Crystal record: Ca2ScRuO6 (C2/m)

Ca2ScRuO6 was derived from Sr2ScRuO6 (C2/m; itself a constructed crystal) by replacing Sr by Ca.

VASP relaxed the cell in HSE06, with PBE PAW potentials (O, Ca_sv, Sc_sv, Ru_pv), a 520 eV cutoff, Gaussian smearing of 0.1 eV, 25% exact exchange screened at 0.2 1/Å, and energies, forces and stresses corrected to twice the k-points along each axis by r2SCAN's change. A copy was also relaxed with r2SCAN (VASP) and the machine-learned potential MACE-MPA-0.

Computing times, on virtual CPUs of a shared Intel Xeon server
Method | k-points | One run
HSE06 (VASP) | 2×2×2 | not given
r2SCAN (VASP) | 7×7×7 | not given
MGGAC (VASP) | 7×7×7 | not given
MACE-MPA-0 | n/a | under 1 s on 1 CPU
PBEsol+DMFT (w2dynamics) | 8×8×8 | 23 min on 8 CPUs
One run is the wall time to compute the 10-atom cell from scratch, at fixed geometry with those k-points, plus any analysis of its bands, orbitals and charges, which differs between methods. Semilocal runs correct the energies, forces and stresses of HSE06 (VASP) for a coarse k-mesh, and a single run's time leaves them out. DMFT's k-points and times are for primitive cells, which can have fewer atoms, and one run covers its bands and all the iterations of its loop.

A machine-learned potential finds that this structure, once disturbed, distorts and gains at least 18 meV per atom. The HSE06 k-mesh is coarse, which can put its gap about 0.1 eV off. The spins were started parallel, and another order may lie lower.

Property | HSE06 | r2SCAN | MACE-MPA-0
Band gap (eV) | 1.97 | 0.71 | n/a
Formation energy (eV/atom) | −2.615 | −2.778 | −2.611
Spin moment per atom (μB) | 0.30 | 0.30 | n/a
Volume per atom (Å³) | 11.91 | 12.02 | 12.33

In HSE06 the valence edge is mainly O p and Ru d; the conduction edge is mainly Ru d. Local-orbital PBEsol in the program SIESTA disagrees on the band gap, giving 0.00 eV. AM05 in the program VASP disagrees on the band gap, giving 0.00 eV. Dynamical mean-field theory (PBEsol+DMFT in w2dynamics; U = 4.8 eV and J = 0.62 eV on Ru d; a static U of 8 eV on O p) describes the paramagnet at 600 K. Such results depend on U and J, and a gap is typically 0.6 eV off. The paramagnet is an insulator, whose states are 50% Ru d just below the gap and 74% just above. It has a gap of about 1.1 eV and unscreened d moments of up to 2.4 μB.

At 0 K, MACE-MPA-0 finds it unstable, with imaginary vibration in a supercell of 80 atoms (down to 111i cm⁻¹).

The crystal is monoclinic (C2/m). Its primitive cell in extended XYZ format, in Å:
10
Lattice="4.7437 -2.7688 0.0165 4.7437 2.7688 0.0165 -3.1881 0 4.5233" pbc="T T T"
O 1.956 0 0.749
O 4.343 0 3.807
O 4.255 -1.346 1.439
O 2.045 1.346 3.117
O 2.045 -1.346 3.117
O 4.255 1.346 1.439
Sc 0 0 0
Ca 0.028 0 3.311
Ca 6.272 0 1.245
Ru 3.15 0 2.278